Relaxed structures from a DFT study of F on O's site in amorphous In-Zn oxide (In:Zn = 5:1)

They can include metastable forms and reference structures, such as a clean host or a free molecule. Learned potentials proposed many of the starting structures, and made any amorphous part.

A periodic cell (FIn60O101Zn12, charge +1), relaxed in r2SCAN:
174
Lattice="13.2377 0 0 0 13.2377 0 0 0 13.2377" pbc="T T T"
O 0.406 9.48 0.008
In 3.187 12.835 0.028
O 4.961 6.227 0.099
O 12.111 4.222 0.188
O 9.421 1.044 0.284
O 11.359 7.227 0.33
In 5.636 8.211 0.31
In 2.884 5.05 0.393
O 5.037 11.96 0.428
O 12.414 0.808 0.547
O 6.766 1.849 0.683
In 13.062 6.072 0.691
O 3.686 9.083 0.844
In 7.554 13.183 0.816
Zn 0.715 11.28 0.926
O 3.57 1.346 1.002
In 0.022 2.646 1.026
In 11.608 9.274 1.025
In 8.898 6.963 1.062
O 9.186 11.665 1.057
O 4.453 3.863 1.367
O 7.578 4.418 1.359
In 10.8 13.109 1.37
O 1.803 6.489 1.524
O 12.118 11.352 1.69
O 1.711 3.666 1.781
In 5.739 5.409 1.898
O 6.255 9.446 1.939
O 2.422 11.666 1.92
O 9.511 8.879 1.953
In 4.653 10.91 2.202
O 7.194 6.913 2.469
In 2.865 8.043 2.482
In 8.189 10.418 2.503
O 6.795 11.952 2.471
In 7.189 2.796 2.641
In 3.482 2.471 2.702
O 12.123 2.759 2.782
O 12.735 5.775 2.828
O 9.877 6.223 2.803
O 8.053 0.923 3.085
In 11.018 4.494 3.131
O 4.369 6.632 3.129
O 12.054 9.058 3.079
O 11.083 0.119 3.416
In 1.302 4.715 3.522
O 5.422 1.916 3.563
O 9.123 3.488 3.587
In 5.856 8.201 3.608
O 4.131 9.404 3.744
O 1.966 1.347 3.822
O 1.531 8.878 3.829
In 11.844 11.276 3.83
In 2.311 12.505 3.829
O 6.367 4.549 3.859
In 8.17 5.586 3.909
In 10.184 8.357 3.871
O 4.446 12.262 3.897
In 6.329 0.045 4.022
In 12.938 1.375 4.124
In 13.2 7.558 4.071
In 9.659 1.497 4.248
O 9.758 10.562 4.181
O 3.27 4.002 4.272
F 7.292 9.589 4.586
O 0.21 12.586 4.564
O 1.3 6.217 4.885
O 0.519 3.284 5.008
In 4.583 5.62 5.075
O 10.847 4.831 5.226
O 8.951 7.184 5.153
Zn 5.459 2.652 5.395
O 6.127 7.149 5.361
O 11.634 7.942 5.429
O 11.367 1.956 5.496
In 2.782 9.279 5.493
O 2.434 11.448 5.675
In 2.37 2.652 5.788
Zn 4.646 11.607 5.751
O 9.303 0.129 5.881
O 7.341 2.171 5.879
O 6.382 12.558 6.004
O 11.815 11.008 6.079
In 9.623 11.299 6.216
O 4.075 1.576 6.252
In 12.244 3.792 6.314
O 3.496 7.173 6.31
In 7.586 8.248 6.345
O 5.524 4.322 6.491
In 10.512 6.407 6.468
O 4.559 9.948 6.699
In 0.628 12.246 6.71
O 1.038 8.543 6.82
In 1.656 6.15 6.925
O 1.361 1.089 7.106
In 7.78 3.762 7.083
In 12.277 9.225 7.082
O 9.044 9.51 7.123
In 7.569 0.553 7.214
O 2.604 4.283 7.154
O 12.758 5.584 7.236
In 10.61 1.172 7.29
Zn 4.838 8.029 7.427
O 8.768 5.539 7.459
Zn 3.272 0.744 7.779
O 12.201 0.041 8.032
O 11.121 7.623 8.04
O 9.087 2.332 8.135
O 11.803 2.852 8.139
O 6.653 7.82 8.143
O 9.219 12.324 8.219
In 4.417 3.98 8.264
O 1.041 10.972 8.303
Zn 4.535 10.755 8.55
In 1.83 8.934 8.743
In 0.236 1.804 8.809
O 6.723 4.083 8.896
O 3.519 12.435 8.882
O 1.305 6.803 8.997
O 3.888 8.882 9.012
In 9.754 8.929 9.044
O 11.5 10.066 9.024
In 7.448 6.083 9.056
O 6.847 0.828 9.249
O 3.914 2.145 9.155
In 12.454 6.343 9.151
In 11.19 12.094 9.421
Zn 10.43 3.195 9.641
O 4.112 5.505 9.65
O 5.881 11.56 9.745
Zn 4.927 0.366 9.835
O 1.12 3.598 9.879
In 7.868 12.214 9.921
Zn 7.253 2.597 10.077
O 9.031 7.24 10.105
O 1.33 0.662 10.16
In 1.781 11.793 10.202
O 11.405 4.901 10.345
Zn 4.569 7.694 10.418
O 8.539 10.078 10.398
In 2.243 5.652 10.542
O 1.26 9.625 10.588
O 6.29 6.652 10.701
O 12.034 7.659 10.724
O 11.774 1.883 10.815
O 12.683 11.863 10.847
In 2.618 2.293 10.894
O 9.791 12.659 10.92
O 9.007 2.808 11.033
In 7.491 8.351 11.105
In 12.53 9.689 11.212
Zn 5.241 5.122 11.428
In 12.903 3.771 11.48
O 3.019 7.379 11.539
O 4.161 0.878 11.616
In 10.574 6.492 11.625
O 5.575 9.111 11.631
O 3.306 11.04 11.583
Zn 10.063 1.252 11.731
O 6.324 3.478 11.688
In 5.4 11.177 11.768
In 13.154 0.47 11.871
O 3.551 3.966 11.932
O 7.365 12.073 12.119
O 1.028 5.382 12.242
In 9.229 11.032 12.282
O 0.999 2.304 12.385
In 2.404 9.195 12.357
O 10.824 9.809 12.393
O 1.309 12.364 12.638
O 9.083 5.601 12.677
In 8.152 3.673 12.776
In 4.953 2.394 13.009
O 7.771 8.284 13.111

A periodic cell (FIn60O101Zn12, charge +1), relaxed in HSE06:
174
Lattice="13.2377 0 0 0 13.2377 0 0 0 13.2377" pbc="T T T"
In 3.184 12.871 0.041
O 4.949 6.225 0.131
O 12.157 4.21 0.169
O 9.46 0.979 0.284
O 11.443 7.238 0.302
In 5.596 8.207 0.308
In 2.895 5 0.414
O 4.971 11.905 0.414
O 12.439 0.788 0.543
O 6.771 1.828 0.705
In 13.091 6.044 0.689
O 3.651 9.065 0.841
In 7.603 13.188 0.803
Zn 0.722 11.294 0.919
O 3.613 1.343 1.036
In 0.03 2.631 1.019
In 11.627 9.265 1.03
O 9.207 11.637 1.047
In 8.862 6.964 1.092
O 4.47 3.856 1.403
O 7.57 4.417 1.356
In 10.834 13.079 1.367
O 1.821 6.447 1.519
O 12.132 11.34 1.718
O 1.714 3.641 1.795
In 5.737 5.41 1.92
O 6.225 9.438 1.943
O 2.407 11.685 1.932
O 9.495 8.864 1.96
In 4.607 10.881 2.183
O 6.813 11.963 2.418
O 7.186 6.903 2.506
In 2.866 8.004 2.471
In 8.174 10.411 2.468
In 7.193 2.793 2.635
In 3.501 2.469 2.728
O 12.152 2.762 2.779
O 12.741 5.751 2.81
O 9.884 6.197 2.781
O 8.051 0.938 3.115
In 11.031 4.481 3.14
O 4.374 6.625 3.148
O 12.038 9.037 3.075
O 11.079 0.122 3.404
In 1.297 4.693 3.526
O 5.439 1.924 3.593
O 9.14 3.477 3.581
In 5.84 8.203 3.613
O 4.106 9.392 3.731
O 1.985 1.342 3.833
O 1.527 8.788 3.819
In 11.828 11.293 3.84
In 2.307 12.51 3.833
O 6.393 4.549 3.871
In 8.198 5.554 3.886
In 10.168 8.379 3.875
O 4.448 12.239 3.868
In 6.317 0.036 3.968
In 12.938 1.385 4.134
In 13.166 7.522 4.057
In 9.669 1.484 4.245
O 9.752 10.568 4.179
O 3.259 4.013 4.277
F 7.293 9.58 4.572
O 0.189 12.613 4.575
O 1.201 6.16 4.915
O 0.526 3.261 5.015
In 4.581 5.625 5.089
O 8.936 7.169 5.126
O 10.871 4.842 5.224
Zn 5.495 2.655 5.434
O 6.049 7.223 5.404
O 11.609 7.932 5.413
O 11.36 1.989 5.478
In 2.742 9.271 5.472
O 2.379 11.411 5.626
Zn 4.711 11.539 5.68
In 2.378 2.657 5.787
O 9.346 0.142 5.904
O 6.41 12.547 5.937
O 7.352 2.17 5.991
O 11.8 10.997 6.061
In 9.62 11.297 6.217
O 4.074 1.612 6.271
In 12.271 3.818 6.309
O 3.441 7.166 6.293
In 7.597 8.23 6.334
O 5.491 4.344 6.511
In 10.494 6.407 6.456
O 4.513 9.956 6.686
In 0.639 12.241 6.702
O 1.001 8.578 6.832
In 1.634 6.143 6.93
O 1.364 1.069 7.106
In 12.235 9.215 7.055
O 9.043 9.499 7.108
In 7.571 0.48 7.206
In 7.83 3.743 7.163
O 2.563 4.275 7.164
In 10.636 1.227 7.279
O 12.738 5.599 7.254
O 8.751 5.56 7.444
Zn 4.829 8.043 7.364
Zn 3.27 0.759 7.785
O 12.167 0.047 8.03
O 11.094 7.629 8.021
O 11.88 2.858 8.118
O 6.646 7.825 8.115
O 9.19 2.401 8.203
O 9.113 12.292 8.195
In 4.378 3.973 8.253
O 1.076 11.015 8.309
Zn 4.515 10.759 8.554
In 1.813 8.955 8.733
In 0.272 1.802 8.801
O 6.747 4.109 8.919
O 3.541 12.454 8.882
In 7.43 6.114 9.042
O 1.284 6.815 8.994
O 3.868 8.879 8.974
In 9.74 8.934 9.041
O 11.463 10.091 8.978
In 12.434 6.378 9.145
O 6.868 0.832 9.239
O 3.915 2.152 9.168
In 11.186 12.101 9.411
Zn 10.473 3.209 9.66
O 4.085 5.449 9.676
Zn 4.934 0.38 9.842
O 5.878 11.56 9.761
O 1.14 3.572 9.89
In 7.85 12.202 9.928
Zn 7.275 2.604 10.09
O 9.017 7.249 10.104
O 1.334 0.66 10.162
In 1.799 11.804 10.193
O 11.441 4.929 10.364
Zn 4.581 7.755 10.411
O 8.546 10.062 10.428
In 2.239 5.708 10.542
O 1.23 9.63 10.569
O 6.273 6.672 10.686
O 11.985 7.711 10.686
O 11.78 1.902 10.831
In 2.631 2.301 10.905
O 12.656 11.875 10.853
O 9.778 12.666 10.882
O 9.013 2.834 11.079
In 7.505 8.336 11.142
In 12.526 9.713 11.227
Zn 5.227 5.115 11.41
In 12.938 3.766 11.472
O 3.024 7.422 11.511
O 3.306 11.005 11.524
O 4.166 0.89 11.634
In 10.602 6.514 11.638
O 5.596 9.12 11.645
Zn 10.063 1.267 11.732
O 6.335 3.489 11.706
In 5.389 11.174 11.768
In 13.169 0.471 11.864
O 3.58 3.919 11.985
O 7.366 12.068 12.13
O 1.063 5.376 12.23
In 2.392 9.217 12.335
In 9.254 11.066 12.265
O 1.011 2.292 12.388
O 10.837 9.838 12.42
O 1.337 12.371 12.621
O 9.117 5.644 12.698
In 8.146 3.759 12.754
In 4.973 2.395 13.031
O 7.718 8.231 13.14
O 0.413 9.505 13.23

A periodic cell (FIn60O101Zn12, charge -1), relaxed in r2SCAN:
174
Lattice="13.2377 0 0 0 13.2377 0 0 0 13.2377" pbc="T T T"
O 4.904 6.264 0.045
O 0.462 9.54 0.007
In 3.318 12.791 0.03
O 9.603 1.11 0.166
O 12.2 4.248 0.215
In 2.874 5.276 0.295
O 11.431 7.282 0.306
In 5.783 8.178 0.502
In 7.781 0.033 0.641
O 12.604 0.814 0.626
O 6.888 1.85 0.582
O 7.055 9.879 0.641
In 13.101 6.122 0.721
O 5.221 12.092 0.717
Zn 0.721 11.362 0.827
O 3.536 1.344 0.995
In 9.023 6.905 1.003
In 11.675 9.306 1.045
In 0.107 2.708 1.058
O 4.369 3.86 1.133
O 3.934 9.123 1.078
O 7.486 4.339 1.241
O 9.158 11.732 1.17
In 10.903 13.036 1.204
O 1.821 6.828 1.31
O 12.205 11.395 1.714
O 1.71 3.906 1.762
In 5.701 5.339 1.801
O 7.029 7.048 1.793
O 9.631 8.9 1.854
O 2.38 11.673 1.87
In 4.484 10.933 2.348
In 8.177 10.371 2.467
In 3.388 2.587 2.617
In 7.254 2.845 2.68
In 3.08 7.956 2.672
O 12.613 5.87 2.821
O 7.856 0.677 2.881
O 12.373 3.084 2.892
O 9.574 6.284 2.943
O 4.264 6.345 3.057
O 12.084 9.136 3.125
In 10.8 4.552 3.168
O 11.053 0.161 3.268
O 9.27 3.104 3.31
O 6.496 11.252 3.33
O 5.362 1.995 3.439
In 0.995 4.529 3.629
O 1.775 1.445 3.671
O 6.471 4.667 3.724
F 7.545 8.756 3.688
In 2.074 12.614 3.719
In 11.776 11.317 3.833
In 6.153 0.057 3.931
In 7.582 6.472 3.908
In 10.164 8.397 3.875
O 1.656 8.848 3.866
O 4.189 12.482 3.897
In 0.014 7.584 4.033
O 4.294 9.513 3.962
In 12.762 1.443 4.128
In 9.504 1.244 4.164
O 9.729 10.55 4.208
O 3.174 3.864 4.33
O 0.049 12.692 4.572
O 1.239 6.134 4.868
In 4.591 5.611 5.001
O 0.419 3.19 5.224
O 10.815 4.848 5.234
In 5.954 10.268 5.212
Zn 5.236 2.457 5.346
O 8.931 7.412 5.317
O 11.655 7.871 5.381
O 11.192 1.933 5.51
O 6.245 6.87 5.46
O 7.176 1.989 5.621
In 2.766 9.446 5.57
O 2.177 11.591 5.602
In 2.304 2.563 5.845
O 9.22 13.203 5.789
O 6.19 12.512 5.941
Zn 4.045 12.41 5.991
O 11.81 11.008 6.078
O 3.918 1.205 6.249
O 3.475 7.137 6.305
In 9.586 11.164 6.293
In 12.073 3.764 6.403
O 5.416 4.116 6.355
In 10.356 6.419 6.446
In 7.41 8.389 6.49
O 4.346 10.493 6.693
In 7.605 3.655 6.813
O 1.06 8.651 6.816
In 0.471 12.291 6.751
In 1.651 6.088 6.917
In 12.247 9.173 6.992
In 7.472 0.444 7.157
O 1.28 1.127 7.222
O 2.591 4.206 7.158
In 10.427 1.107 7.279
O 9.169 9.393 7.287
O 8.759 5.285 7.393
O 12.848 5.442 7.355
Zn 4.648 7.418 7.803
O 8.721 2.113 7.883
O 12.114 0.087 8.008
O 11.189 7.559 7.973
Zn 3.07 0.828 8.091
O 9.095 12.265 8.131
O 11.535 2.826 8.211
In 4.415 4.046 8.245
O 6.552 7.675 8.275
O 1.135 11.101 8.353
O 6.612 3.966 8.748
Zn 4.615 10.74 8.657
In 1.818 9.058 8.759
In 0.088 1.879 8.886
In 7.457 5.895 8.957
O 1.256 6.93 9.004
O 3.899 8.902 8.995
O 11.628 10.114 8.954
O 4.013 5.916 9.132
O 3.551 12.446 9.058
O 3.901 2.249 9.164
In 12.458 6.404 9.18
In 9.969 8.851 9.177
O 6.779 0.686 9.264
In 11.204 12.088 9.423
Zn 10.523 3.395 9.793
O 1.08 3.659 9.848
Zn 7.259 2.5 9.907
O 9.026 7.054 9.883
Zn 5.019 0.168 10.001
O 5.903 11.418 9.991
In 7.938 12.095 9.985
O 1.373 0.766 10.13
In 1.808 11.856 10.293
O 11.453 5.043 10.435
In 2.308 5.751 10.447
O 8.6 9.982 10.424
Zn 4.606 7.722 10.489
O 11.758 7.922 10.609
O 6.317 6.441 10.683
O 1.348 9.72 10.673
O 9.797 12.853 10.679
O 11.9 1.995 10.842
O 12.74 11.98 10.831
In 2.65 2.404 10.88
O 9.008 2.833 10.874
In 7.493 8.185 10.877
In 12.564 9.825 11.264
In 12.986 3.902 11.524
O 4.164 0.913 11.631
Zn 10.109 1.265 11.562
O 6.315 3.383 11.629
O 3.499 4.301 11.631
In 10.429 6.661 11.641
O 3.042 7.424 11.566
Zn 5.365 5.102 11.662
O 5.717 8.9 11.71
In 0.012 0.577 11.884
O 3.529 10.965 11.919
In 5.655 10.984 12.146
O 7.534 12.028 12.138
O 1.015 5.546 12.16
O 1.107 2.407 12.407
O 8.84 8.114 12.483
In 2.468 9.174 12.506
O 10.968 10.261 12.541
O 1.429 12.408 12.517
In 8.178 3.569 12.724
In 8.901 10.316 12.661
O 9.274 5.382 12.759
In 5.028 2.298 13.036

A periodic cell (FIn60O101Zn12, charge -1), relaxed in HSE06:
174
Lattice="13.2377 0 0 0 13.2377 0 0 0 13.2377" pbc="T T T"
O 0.479 9.544 0.023
In 3.338 12.805 0.041
O 4.886 6.269 0.067
O 12.245 4.259 0.221
In 2.875 5.253 0.317
O 11.481 7.298 0.308
O 6.982 1.801 0.51
In 5.77 8.171 0.514
In 7.878 0.01 0.57
O 7.076 9.849 0.625
O 12.659 0.806 0.688
O 5.212 12.046 0.703
In 13.121 6.123 0.752
Zn 0.716 11.375 0.828
In 9.033 6.89 1.014
O 3.643 1.31 1.052
In 0.098 2.717 1.095
O 4.362 3.85 1.133
O 3.935 9.104 1.113
In 11.67 9.302 1.094
O 7.462 4.29 1.219
O 9.156 11.701 1.204
In 10.951 12.998 1.228
O 1.839 6.783 1.353
O 1.709 3.891 1.79
In 5.7 5.318 1.796
O 7.035 7.014 1.754
O 12.214 11.381 1.769
O 9.631 8.878 1.875
O 2.358 11.674 1.869
In 4.442 10.918 2.347
In 8.147 10.351 2.463
In 3.395 2.588 2.625
In 7.3 2.846 2.69
In 3.092 7.928 2.703
O 12.626 5.867 2.841
O 7.879 0.693 2.885
O 12.347 3.093 2.907
O 9.571 6.248 2.93
O 4.295 6.341 3.078
In 10.798 4.551 3.24
O 12.075 9.131 3.158
O 11.014 0.165 3.286
O 6.455 11.231 3.288
O 5.392 2.013 3.428
O 9.286 3.088 3.367
O 1.749 1.463 3.65
In 1.014 4.536 3.647
F 7.489 8.736 3.635
O 6.493 4.66 3.698
In 2.03 12.653 3.68
In 6.111 0.043 3.788
O 4.138 12.514 3.817
In 7.569 6.472 3.877
In 10.161 8.41 3.884
O 1.654 8.794 3.881
In 11.729 11.344 3.883
O 4.253 9.548 3.99
In 0 7.562 4.067
In 9.479 1.226 4.237
In 12.725 1.472 4.153
O 9.685 10.548 4.218
O 3.173 3.856 4.33
O 0.014 12.732 4.587
O 1.184 6.105 4.927
In 4.626 5.592 5.014
O 0.422 3.192 5.228
In 5.937 10.328 5.236
Zn 5.274 2.417 5.35
O 10.862 4.917 5.286
O 8.907 7.417 5.259
O 6.272 6.833 5.45
O 11.636 7.87 5.39
O 11.182 2.007 5.534
In 2.713 9.556 5.539
O 7.225 1.986 5.644
O 2.143 11.655 5.566
In 2.303 2.561 5.839
O 6.127 12.564 5.785
Zn 4.038 12.461 5.913
O 9.343 13.216 5.92
O 11.755 11.012 6.079
O 3.904 1.222 6.249
O 3.491 7.012 6.321
In 9.481 11.103 6.298
In 12.114 3.817 6.426
O 5.429 4.082 6.365
In 7.383 8.407 6.447
In 10.281 6.472 6.46
O 4.301 10.559 6.681
In 0.468 12.337 6.745
In 7.595 3.651 6.831
O 1.055 8.788 6.816
In 1.709 6.013 6.949
In 12.205 9.179 6.969
In 7.413 0.385 7.12
O 1.276 1.152 7.244
O 2.616 4.138 7.184
O 9.284 9.241 7.224
In 10.446 1.216 7.323
O 8.728 5.295 7.377
O 12.97 5.38 7.451
Zn 4.629 7.402 7.809
O 8.683 2.096 7.929
O 8.279 11.855 7.857
O 12.109 0.122 7.972
O 11.236 7.51 7.981
Zn 3.064 0.85 8.103
O 11.56 2.869 8.235
O 6.542 7.673 8.228
In 4.433 4.028 8.26
O 1.067 11.194 8.4
Zn 4.586 10.776 8.656
O 6.628 3.982 8.762
In 1.789 9.118 8.754
In 0.114 1.918 8.912
In 7.435 5.923 8.937
O 11.61 10.098 8.918
O 1.281 6.98 9.018
O 3.869 8.924 8.964
O 4.01 5.89 9.138
O 3.529 12.472 9.089
O 6.731 0.68 9.244
O 3.893 2.255 9.192
In 12.506 6.412 9.197
In 9.976 8.813 9.166
In 11.429 12.062 9.411
Zn 7.412 2.44 9.752
Zn 10.596 3.426 9.871
O 1.084 3.64 9.876
O 9.03 7.031 9.893
In 7.872 11.996 9.889
Zn 5.002 0.214 10.023
O 5.837 11.418 10.053
O 9.757 13.022 10.056
O 1.351 0.775 10.169
In 1.825 11.887 10.332
O 8.631 9.934 10.429
O 11.511 5.075 10.479
In 2.34 5.83 10.478
Zn 4.626 7.811 10.478
O 11.757 7.942 10.615
O 6.307 6.476 10.665
O 1.332 9.761 10.673
O 11.929 1.984 10.848
In 2.66 2.431 10.903
O 9.031 2.83 10.878
In 7.53 8.155 10.923
O 12.711 11.971 10.969
In 12.579 9.788 11.345
Zn 10.091 1.152 11.378
In 13.045 3.927 11.553
O 3.464 4.344 11.637
O 3.07 7.498 11.561
O 4.152 0.952 11.668
O 6.277 3.434 11.671
Zn 5.339 5.135 11.655
In 10.461 6.667 11.661
O 5.758 8.904 11.729
In 0.04 0.622 11.936
O 3.531 10.964 11.943
O 7.628 11.986 12.082
O 1.031 5.593 12.167
In 5.676 10.979 12.155
O 1.131 2.43 12.448
O 8.886 8.095 12.5
In 2.477 9.213 12.509
O 1.455 12.438 12.527
O 10.974 10.258 12.591
In 8.135 3.628 12.658
In 8.911 10.278 12.68
O 9.29 5.389 12.76
In 5.09 2.287 13.067
O 9.73 0.885 13.223

A periodic cell (In60O102Zn12), relaxed in r2SCAN:
174
Lattice="13.2377 0 0 0 13.2377 0 0 0 13.2377" pbc="T T T"
O 5.036 6.251 0.053
In 2.936 5.308 0.246
O 12.314 4.099 0.281
O 11.461 7.209 0.31
O 7.065 1.817 0.461
In 5.876 8.146 0.476
In 7.848 13.17 0.514
O 12.642 0.731 0.608
O 5.318 12.101 0.554
In 13.146 6.017 0.718
O 7.093 9.84 0.699
Zn 0.749 11.323 0.726
O 3.716 1.299 0.935
In 9.02 6.81 0.996
O 4.002 9.09 1.008
In 11.74 9.223 1.039
In 0.308 2.536 1.139
O 4.44 3.858 1.08
O 7.51 4.351 1.185
O 1.867 6.866 1.236
O 9.162 11.649 1.21
In 10.965 12.903 1.162
O 1.793 3.98 1.704
O 12.294 11.314 1.726
O 2.448 11.588 1.71
In 5.735 5.322 1.839
O 9.559 8.809 1.933
O 7.08 7.094 1.954
In 4.519 10.926 2.166
In 3.408 2.579 2.5
In 7.37 2.806 2.583
In 3.122 7.948 2.601
In 8.222 10.352 2.583
O 7.933 0.633 2.835
O 12.701 5.813 2.811
O 12.443 3.076 2.889
O 9.659 6.13 2.857
O 1.524 1.398 2.953
In 10.879 4.453 3.11
O 4.257 6.3 3.07
O 12.187 9.026 3.065
O 11.114 0.095 3.244
O 6.455 11.284 3.16
O 5.433 2.048 3.286
O 9.343 2.996 3.282
In 2.064 12.651 3.458
In 1.056 4.444 3.611
O 4.142 12.608 3.647
In 6.133 0.117 3.745
O 6.551 4.58 3.737
In 10.328 8.366 3.847
O 1.707 8.804 3.84
O 4.266 9.566 3.841
In 7.743 6.267 3.896
In 11.917 11.288 3.857
In 0.118 7.491 3.98
In 12.774 1.39 4.059
O 9.919 10.535 4.134
In 9.555 1.141 4.189
O 3.204 3.678 4.311
O 0.237 12.706 4.52
O 1.347 6.055 4.847
In 4.658 5.79 5.047
Zn 5.216 2.675 5.145
O 9.077 7.318 5.15
In 5.726 10.475 5.079
O 0.503 3.056 5.19
O 10.849 4.732 5.197
O 7.623 9.808 5.167
O 6.344 7.068 5.255
O 11.766 7.764 5.341
O 11.231 1.84 5.509
In 2.794 9.388 5.535
O 7.077 1.958 5.597
O 2.406 11.588 5.576
O 5.943 12.547 5.739
Zn 3.957 12.748 5.729
O 9.258 13.145 5.889
In 2.352 2.725 6.041
O 12.171 10.943 5.979
In 9.122 11.018 6.11
O 3.97 1.39 6.206
O 5.434 4.259 6.319
O 3.53 7.208 6.269
In 12.135 3.661 6.355
In 10.487 6.327 6.391
In 7.682 8.182 6.473
In 7.613 3.626 6.749
O 4.582 9.913 6.744
In 0.611 12.242 6.68
O 1.107 8.595 6.811
In 1.657 6.202 6.906
In 12.225 9.122 6.921
In 7.32 0.411 7.094
O 1.376 1.134 7.228
O 2.647 4.378 7.217
O 8.659 5.392 7.199
O 9.469 9.245 7.192
In 10.433 1.09 7.337
O 12.881 5.365 7.301
Zn 4.745 7.909 7.607
O 7.952 11.738 7.724
O 8.686 2.091 7.814
O 12.217 0.072 7.875
O 11.27 7.443 7.951
Zn 3.154 0.843 8.086
O 11.561 2.794 8.195
O 6.628 7.745 8.201
In 4.485 4.146 8.263
O 1.176 11.12 8.383
Zn 4.638 10.716 8.619
O 6.661 3.962 8.693
In 1.783 9.045 8.768
In 0.128 1.832 8.879
In 7.473 5.891 8.896
O 11.76 10.003 8.916
O 1.253 6.909 9.009
O 3.628 12.429 8.964
O 3.894 2.328 9.107
O 3.856 8.928 9.089
O 6.767 0.687 9.233
O 4.048 5.943 9.227
In 12.497 6.283 9.169
In 10.079 8.757 9.168
In 11.54 11.991 9.289
O 9.808 13.045 9.716
Zn 7.331 2.46 9.804
Zn 10.604 3.338 9.825
O 9.067 6.984 9.85
In 7.926 11.936 9.796
O 1.082 3.609 9.856
Zn 5.073 0.129 9.978
O 5.88 11.381 9.988
O 1.412 0.696 10.114
In 1.942 11.814 10.305
In 2.315 5.705 10.433
Zn 4.613 7.615 10.428
O 8.709 9.907 10.367
O 11.503 4.979 10.468
O 6.384 6.414 10.629
O 11.76 7.874 10.592
O 1.355 9.692 10.681
O 11.946 1.897 10.771
O 9.05 2.748 10.822
In 7.541 8.159 10.816
In 2.69 2.385 10.853
O 12.675 11.912 10.954
Zn 10.085 1.028 11.243
In 12.586 9.741 11.301
O 4.213 0.912 11.562
O 6.349 3.389 11.563
In 13.031 3.814 11.58
O 3.532 4.278 11.636
Zn 5.388 5.101 11.616
In 10.467 6.608 11.637
O 3.096 7.335 11.619
O 5.773 8.851 11.673
In 0.04 0.546 11.875
O 3.547 10.928 11.854
O 7.69 11.911 12.001
O 1.012 5.514 12.127
In 5.696 10.929 12.056
O 1.189 2.328 12.411
O 8.821 8.033 12.491
In 2.506 9.11 12.478
O 1.481 12.382 12.454
In 8.197 3.56 12.634
O 10.972 10.184 12.582
O 9.335 5.314 12.736
In 8.908 10.21 12.71
In 5.137 2.294 12.981
O 9.729 0.735 13.079
O 0.488 9.48 13.22
In 3.377 12.798 13.161
